Relaxed surfaces of TiTaSi (I4/mmm)

Miller indices refer to the conventional cell with roughly a = 3.6 Å, c = 14.0 Å. A slab's termination, or an adsorbate's site, needn't be the most stable one. Unless it was free, the lattice is the bulk crystal's, which may come from another functional.

A (2 1 11) slab (24 Si, 24 Ta and 24 Ti atoms, net moment 1.2 μB), relaxed in r2SCAN with the first 29 atoms held:
72
Lattice="8.0803 0 0 2.4369 11.412 0 0 0 27.0537" pbc="T T F"
Ti 2.423 1.951 11.502
Si 5.658 5.041 11.474
Ta 8.081 6.1 11.499
Ta 7.276 9.216 11.503
Si 9.704 10.273 11.529
Ti 8.067 1.325 12.005
Ti 5.653 0.69 12.515
Si 0.808 3.78 12.488
Ta 3.231 4.839 12.512
Ta 2.426 7.955 12.516
Si 4.853 9.012 12.542
Ti 3.216 0.063 13.018
Si 4.038 2.519 13.501
Ta 6.461 3.578 13.525
Ta 5.655 6.693 13.529
Ti 3.239 10.841 13.528
Si 8.083 7.75 13.555
Ti 8.883 10.214 14.031
Si 7.268 1.258 14.514
Ta 1.61 2.317 14.538
Ta 8.885 5.432 14.542
Ti 6.469 9.579 14.541
Si 3.233 6.489 14.568
Ti 4.033 8.953 15.044
Si 4.854 11.408 15.527
Ta 4.84 1.055 15.551
Ta 4.035 4.171 15.555
Si 6.463 5.228 15.581
Ti 9.699 8.318 15.554
Si 2.431 3.941 7.406
Ti 5.839 7.323 7.484
Ta 8.149 3.044 7.791
Ti 3.335 6.564 7.916
Si 5.665 2.608 8.332
Ti 8.919 5.884 8.306
Si 4.056 8.938 8.385
Ta 3.256 1.651 8.655
Ta 6.487 9.85 8.786
Ti 6.538 5.158 8.957
Si 0.792 1.299 9.426
Ti 4.062 4.517 9.364
Si 7.367 7.57 9.429
Ta 6.375 0.305 9.563
Ta 9.783 8.624 9.578
Ti 1.571 3.882 9.986
Si 2.452 6.315 10.401
Ti 7.26 3.205 10.503
Ta 4.9 7.342 10.457
Ta 4.076 10.453 10.496
Si 4.029 0.159 10.593
Ti 4.807 2.601 10.959
Ti 7.283 7.688 16.091
Si 8.082 10.121 16.445
Ta 10.463 11.203 16.521
Ta 7.219 2.927 16.595
Si 1.578 3.953 16.635
Ti 4.865 7.048 16.563
Ti 2.453 6.397 17.061
Ta 2.354 1.664 17.459
Ta 5.762 9.967 17.497
Si 3.253 8.972 17.619
Si 4.761 2.707 17.673
Ti 8.089 5.765 17.657
Ti 5.559 5.113 18.123
Ta 5.718 0.424 18.265
Ta 8.841 8.667 18.392
Si 8.153 1.211 18.648
Ti 3.073 4.35 18.718
Si 6.456 7.633 18.737
Ti 8.591 3.678 19.07
Ta 3.941 7.243 19.256
Si 1.596 6.334 19.636

A (219) slab (20 Si, 20 Ta and 20 Ti atoms, net moment 0.4 μB), relaxed in r2SCAN with the first 24 atoms held:
60
Lattice="8.0803 0 0 2.4143 10.2014 0 0 0 25.8984" pbc="T T F"
Ti 3.227 4.042 10.85
Si 8.072 7.114 11.184
Ta 5.644 8.169 11.263
Ti 8.871 4.615 11.413
Ta 4.034 1.067 11.568
Si 1.611 2.124 11.649
Ti 6.457 5.197 11.983
Si 3.222 8.269 12.317
Ta 8.874 9.323 12.396
Ti 4.021 5.769 12.546
Ta 7.264 2.222 12.702
Si 4.841 3.278 12.782
Ti 1.607 6.351 13.116
Ta 1.609 0.276 13.529
Si 6.451 9.423 13.451
Ti 7.25 6.924 13.679
Ta 2.413 3.376 13.835
Si 8.071 4.433 13.915
Ti 4.837 7.506 14.25
Si 7.267 0.376 14.584
Ta 4.839 1.431 14.663
Ti 2.4 8.078 14.813
Ta 5.643 4.531 14.968
Si 3.221 5.587 15.049
Ti 1.774 0.227 7.433
Si 6.42 3.655 7.708
Ti 7.344 0.967 7.973
Ta 4.14 4.779 8.131
Si 2.413 8.759 8.207
Ti 4.857 1.648 8.418
Ta 4.854 7.787 8.498
Si 1.608 4.845 8.78
Ti 2.435 2.28 9.102
Ta 7.192 5.856 9.112
Ta 8.134 8.964 9.419
Si 5.719 10.029 9.351
Ti 8.091 2.877 9.629
Ta 2.422 7.015 10.129
Si 4.847 5.941 10.18
Ti 5.628 3.437 10.268
Ta 3.254 10.146 10.41
Si 6.479 0.972 10.461
Ti 8.083 8.701 15.403
Si 2.386 1.53 15.75
Ta 8.036 2.555 15.812
Si 6.446 6.757 16.018
Ti 5.655 9.258 15.966
Ta 8.861 5.729 16.079
Ti 3.226 9.832 16.588
Ta 3.166 3.72 16.795
Si 5.586 2.674 16.926
Ta 4.133 6.84 17.119
Ti 6.416 0.232 17.165
Si 9.688 7.889 17.46
Ti 3.899 0.901 17.768
Ta 6.497 4.944 17.752
Si 8.932 4.038 17.994
Ta 7.127 7.827 18.096
Ti 1.383 1.563 18.208
Si 4.879 9.037 18.523

A (114) slab (20 Si, 20 Ta and 20 Ti atoms), relaxed in r2SCAN:
60
Lattice="9.1538 0 0 -2.8664 9.8163 0 0 0 24.1597" pbc="T T F"
Si 2.712 0.788 7.651
Ta 1.44 3.075 7.745
Si 1.279 5.696 7.651
Ta 0.007 7.983 7.745
Ti 5.384 0.243 7.832
Ti 3.951 5.151 7.832
Ti 4.585 2.746 7.901
Si 6.471 4.55 7.93
Ti 3.152 7.654 7.901
Si 5.038 9.459 7.93
Ta 7.616 2.226 8.6
Ta 6.182 7.134 8.6
Ta 0.736 0.226 9.518
Ta -0.698 5.134 9.518
Ti 2.429 4.657 9.918
Ti 0.996 9.565 9.918
Ti 3.095 2.227 9.983
Si 0.513 2.824 10.007
Ti 1.662 7.135 9.983
Si -0.92 7.732 10.007
Si 5.644 1.649 10.056
Si 4.21 6.558 10.056
Ta 5.45 4.257 10.485
Ta 4.017 9.165 10.485
Ta 7.71 2.248 11.612
Ta 6.277 7.157 11.612
Si 7.519 4.854 12.005
Si 6.086 9.763 12.005
Ti 1.624 1.85 12.107
Ti 0.946 4.305 12.05
Ti 0.191 6.758 12.107
Ti -0.487 9.213 12.05
Si 3.508 3.696 12.156
Si 2.075 8.604 12.156
Ta 4.753 1.398 12.551
Ta 3.32 6.306 12.551
Ta 5.575 4.295 13.679
Ta 4.142 9.203 13.679
Si 6.818 1.992 14.108
Si 5.385 6.9 14.108
Si 2.792 0.821 14.152
Ti 0.197 1.338 14.234
Ti -0.482 3.824 14.166
Si 1.358 5.729 14.152
Ti -1.236 6.247 14.234
Ti -1.915 8.732 14.166
Ta 2.559 3.415 14.632
Ta 1.126 8.324 14.632
Ta 4.839 1.435 15.555
Ta 3.406 6.344 15.555
Ti 7.094 3.511 16.249
Si 4.537 4.008 16.231
Ti 5.661 8.419 16.249
Si 3.104 8.916 16.231
Ta 1.835 0.537 16.406
Ti 7.737 0.977 16.367
Ta 0.402 5.445 16.406
Ti 6.303 5.885 16.367
Si 0.577 2.835 16.516
Si -0.857 7.743 16.516

A (103) slab (8 Si, 8 Ta and 8 Ti atoms, net moment 3.6 μB), relaxed in r2SCAN with the first 9 atoms held:
24
Lattice="3.6187 0 0 1.8093 8.9685 0 0 0 26.1307" pbc="T T F"
Ta 3.619 1.443 11.353
Ti 3.619 4.609 11.475
Ta 3.619 7.764 11.611
Si 1.809 6.127 12.64
Ti 1.809 3.509 12.924
Si 1.809 0.893 13.207
Ta 1.809 8.229 14.231
Ti 3.619 2.426 14.353
Ta 3.619 5.581 14.49
Si 1.809 5.12 7.499
Ti 3.619 6.848 8.281
Ta 3.619 3.551 8.603
Ta 1.809 1.065 8.947
Si 1.809 8.309 9.63
Ti 1.809 5.741 10.001
Si 1.809 3.128 10.403
Si 1.809 3.901 15.485
Ti 1.809 1.306 15.826
Si 3.619 7.702 16.138
Ta 1.809 6.038 16.919
Ta 3.619 3.432 17.287
Ti 3.619 0.103 17.547
Si 1.809 1.836 18.377
Ti 3.619 7.256 18.705

A (301) slab (20 Si, 20 Ta and 20 Ti atoms, net moment 0.4 μB), relaxed in r2SCAN with the first 22 atoms held:
60
Lattice="3.6187 0 0 1.8093 21.5148 0 0 0 26.6737" pbc="T T F"
Ti 3.619 20.909 11.198
Si 3.619 1.3 11.37
Ta 3.619 3.927 11.589
Ti 1.809 6.513 11.81
Ta 3.619 9.101 12.025
Si 3.619 11.728 12.249
Ti 1.809 13.636 12.398
Si 3.619 15.542 12.57
Ta 3.619 18.169 12.789
Ti 1.809 20.755 13.01
Ta 1.809 1.828 13.224
Si 1.809 4.455 13.449
Ti 3.619 6.363 13.598
Si 1.809 8.269 13.77
Ta 1.809 10.896 13.989
Ti 3.619 13.483 14.21
Ta 1.809 16.07 14.424
Si 1.809 18.697 14.649
Ti 3.619 20.605 14.797
Si 3.619 0.996 14.97
Ta 3.619 3.623 15.189
Ti 1.809 6.21 15.41
Ti 3.619 21.184 7.365
Si 1.809 19.298 7.486
Si 3.619 1.668 7.696
Ti 1.809 6.868 7.995
Ta 3.619 4.17 8.244
Si 3.619 11.971 8.582
Ti 1.809 13.97 8.582
Ta 3.619 9.417 8.686
Si 3.619 15.924 8.912
Ta 3.619 18.51 9.223
Ti 1.809 21.117 9.335
Ta 1.809 2.17 9.631
Si 1.809 4.815 9.861
Ti 3.619 6.676 9.893
Si 1.809 8.524 10.179
Ta 1.809 11.169 10.391
Ti 3.619 13.805 10.491
Ta 1.809 16.357 10.86
Si 1.809 19.005 11.028
Ta 3.619 8.8 15.605
Si 3.619 11.447 15.867
Ti 1.809 13.342 16.139
Si 3.619 15.196 16.152
Ta 3.619 17.833 16.379
Ti 1.809 20.444 16.718
Ta 1.809 1.559 16.822
Si 1.809 4.199 17.027
Ti 3.619 6.058 17.325
Si 1.809 7.907 17.355
Ta 1.809 10.52 17.459
Ta 1.809 15.813 17.784
Ti 3.619 13.187 18.062
Si 1.809 18.322 18.3
Ta 3.619 3.323 18.528
Si 3.619 0.754 18.637
Ti 3.619 20.282 18.629
Ta 3.619 8.822 18.848
Ti 1.809 5.8 19.207

A (301) slab (20 Si, 20 Ta and 20 Ti atoms, net moment 2.9 μB), relaxed in r2SCAN with the first 22 atoms held:
60
Lattice="3.6187 0 0 1.8093 21.5148 0 0 0 26.6846" pbc="T T F"
Si 1.809 19.304 11.275
Ti 3.619 21.212 11.423
Si 3.619 1.603 11.595
Ta 3.619 4.23 11.814
Ti 1.809 6.817 12.035
Ta 3.619 9.405 12.249
Si 3.619 12.031 12.474
Ti 1.809 13.94 12.623
Si 3.619 15.845 12.795
Ta 3.619 18.472 13.014
Ti 1.809 21.059 13.235
Ta 1.809 2.132 13.449
Si 1.809 4.758 13.674
Ti 3.619 6.667 13.823
Si 1.809 8.573 13.995
Ta 1.809 11.2 14.214
Ti 3.619 13.786 14.435
Ta 1.809 16.374 14.649
Si 1.809 19 14.874
Ti 3.619 20.909 15.022
Si 3.619 1.3 15.195
Ta 3.619 3.927 15.414
Ti 1.809 0.111 7.625
Si 1.809 19.675 7.582
Ta 1.809 17.223 7.825
Si 3.619 2.027 7.946
Ti 1.809 7.17 8.228
Ta 3.619 4.516 8.472
Si 3.619 12.241 8.826
Ti 1.809 14.174 8.801
Ta 3.619 9.686 8.893
Si 3.619 16.05 9.174
Ta 3.619 18.741 9.406
Ti 1.809 21.421 9.529
Ta 1.809 2.487 9.867
Si 1.809 5.123 10.094
Ti 3.619 6.98 10.126
Si 1.809 8.83 10.402
Ta 1.809 11.463 10.622
Ti 3.619 14.056 10.762
Ta 1.809 16.666 11.072
Ti 1.809 6.541 15.674
Ta 3.619 9.121 15.875
Si 3.619 11.77 16.07
Ti 1.809 13.626 16.342
Si 3.619 15.491 16.373
Ta 3.619 18.131 16.603
Ti 1.809 20.728 16.938
Ta 1.809 1.826 17.044
Si 1.809 4.481 17.232
Ti 3.619 6.328 17.589
Ta 1.809 10.88 17.567
Si 1.809 8.315 17.722
Ta 1.809 16.106 17.993
Ti 3.619 13.467 18.231
Si 1.809 18.607 18.525
Ta 3.619 3.565 18.741
Si 3.619 1.001 18.857
Ti 3.619 20.552 18.858
Ti 1.809 5.731 19.467

A (2 1 11) slab (24 Si, 24 Ta and 24 Ti atoms, net moment 1.8 μB), relaxed in r2SCAN with the first 29 atoms held:
72
Lattice="8.0803 0 0 2.4369 11.412 0 0 0 26.5809" pbc="T T F"
Ta 5.656 0.995 10.997
Ta 4.85 4.111 11
Si 7.278 5.167 11.027
Ti 2.434 8.258 11
Ti 8.078 7.631 11.502
Ta 8.08 2.849 12.013
Si 2.428 3.906 12.04
Ti 5.664 6.996 12.013
Si 8.9 10.087 11.985
Ta 3.242 11.146 12.01
Ti 3.228 6.37 12.515
Ta 3.23 1.588 13.026
Ti 8.894 5.735 13.026
Si 4.049 8.825 12.998
Ta 6.472 9.884 13.023
Si 5.658 2.645 13.053
Ti 6.458 5.109 13.528
Ta 6.46 0.327 14.039
Ti 4.044 4.474 14.039
Si 7.279 7.564 14.011
Ta 9.702 8.623 14.036
Si 0.807 1.384 14.066
Ti 1.607 3.847 14.541
Si 2.429 6.303 15.024
Ta 4.851 7.362 15.049
Si 4.037 0.122 15.079
Ti 7.274 3.212 15.052
Ta 4.046 10.477 15.052
Ti 4.837 2.586 15.554
Ti 1.055 1.6 7.549
Si 1.525 4.004 7.928
Si 5.61 8.881 7.907
Ti 6.539 0.812 7.968
Ta 3.344 7.676 8.205
Ti 3.868 0.176 8.341
Ta 3.978 4.794 8.274
Si 4.874 2.471 8.903
Si 8.879 7.671 8.862
Ti 4.058 10.769 8.923
Ta 7.31 3.458 9.114
Ta 6.376 6.618 9.087
Ti 9.71 10.162 9.437
Si 8.112 1.172 9.932
Ti 7.293 9.574 9.865
Ta 2.425 2.253 9.978
Ta 1.636 5.418 10.042
Si 4.061 6.42 10.173
Ti 4.86 8.881 10.493
Si 5.676 11.354 10.921
Si 5.653 5.035 16.004
Ti 2.443 1.914 16.082
Ta 8.094 6.117 16.073
Ta 7.244 9.217 16.098
Si 9.681 10.28 16.152
Ti 8.096 1.3 16.579
Si 8.883 3.785 16.902
Ti 5.661 0.691 17.143
Ta 3.209 4.804 17.063
Ta 2.338 7.964 17.056
Si 4.783 9.001 17.091
Ti 5.668 11.385 17.678
Ta 5.619 6.707 17.917
Ta 6.553 3.589 17.957
Si 4.059 2.538 18.214
Si 8.009 7.74 18.208
Ti 3.247 10.733 18.217
Ti 8.706 10.141 18.629
Ta 1.526 2.469 18.833
Ta 9.026 5.441 18.795
Si 7.344 1.275 19.147
Si 3.315 6.478 19.096
Ti 6.117 9.132 19.177
